Relaxed structures: Pm-3m TbHg(110) on Im-3m Cr(110)

2 cells of TbHg(110) on 3 of Cr(110), with [1-10] along [1-11]; the film is strained by −2.2% and −2.2% in the plane and +2.0% along its normal. The learned potential PET-MAD placed the film on the substrate, for up to three pairs of terminations. DFT then relaxed up to 6 Å on each side of the interface, with the rest of the substrate held and the rest of the film rigid, and the same atoms of each slab alone.

The interface (36 Cr, 10 Hg and 10 Tb atoms), relaxed in r2SCAN+rVV10:
56
Lattice="2.9508 4.173 0 -5.9016 4.173 0 0 0 38.4" pbc="T T F"
Cr -2.951 2.086 7.359
Cr 0 2.087 7.359
Cr -4.426 4.173 7.359
Cr -1.475 4.173 7.359
Cr 1.475 4.173 7.359
Cr -2.951 6.26 7.359
Cr 0 0 9.446
Cr -1.475 2.087 9.446
Cr 1.475 2.087 9.446
Cr -2.951 4.173 9.446
Cr 0 4.173 9.446
Cr -1.475 6.26 9.446
Cr -2.951 2.086 11.532
Cr 0 2.087 11.532
Cr -4.426 4.173 11.532
Cr -1.475 4.173 11.532
Cr 1.475 4.173 11.532
Cr -2.951 6.26 11.532
Cr 0.001 0.002 13.616
Cr -1.475 2.09 13.623
Cr 1.477 2.087 13.616
Cr -2.948 4.172 13.619
Cr 0 4.177 13.621
Cr -1.473 6.26 13.623
Cr -2.946 2.093 15.722
Cr 0.01 2.104 15.705
Cr -4.413 4.172 15.701
Cr -1.472 4.178 15.725
Cr 1.47 4.178 15.701
Cr -2.955 6.245 15.704
Cr -5.895 4.169 17.638
Cr -1.417 2.083 17.836
Cr -2.966 4.135 17.831
Cr 0.024 4.238 17.82
Cr -1.51 6.277 17.835
Cr 1.475 2.086 17.894
Hg 0.068 3.188 20.346
Hg -2.901 5.434 20.302
Tb 0.059 0.147 20.37
Tb -2.893 2.239 20.356
Tb 1.542 2.289 22.971
Tb -1.415 4.381 22.961
Hg -1.407 1.258 23.098
Hg -4.349 3.327 23.11
Tb 0.074 0.204 25.686
Tb -2.877 2.291 25.686
Hg 0.074 3.334 25.686
Hg -2.877 5.42 25.686
Tb 1.546 2.283 28.325
Tb -1.405 4.37 28.325
Hg -1.408 1.252 28.387
Hg -4.359 3.338 28.387
Tb 0.061 0.205 31.023
Tb -2.889 2.292 31.023
Hg 0.062 3.333 31.02
Hg -2.889 5.42 31.02

The strained slab of Pm-3m TbHg(110) alone (10 Hg and 10 Tb atoms), relaxed in r2SCAN+rVV10:
20
Lattice="2.9508 4.173 0 -5.9016 4.173 0 0 0 24" pbc="T T F"
Tb 0.07 0.207 6.698
Tb -2.881 2.294 6.698
Hg 0.07 3.337 6.795
Hg -2.881 5.424 6.796
Hg -1.406 1.25 9.281
Hg -4.357 3.336 9.282
Tb 1.545 2.294 9.375
Tb -1.406 4.38 9.375
Tb 0.071 0.207 12.004
Tb -2.879 2.294 12.004
Hg 0.072 3.337 12.004
Hg -2.879 5.423 12.004
Tb 1.544 2.286 14.643
Tb -1.407 4.373 14.643
Hg -1.41 1.255 14.705
Hg -4.361 3.341 14.705
Tb 0.059 0.208 17.341
Tb -2.892 2.295 17.341
Hg 0.06 3.336 17.338
Hg -2.891 5.423 17.338
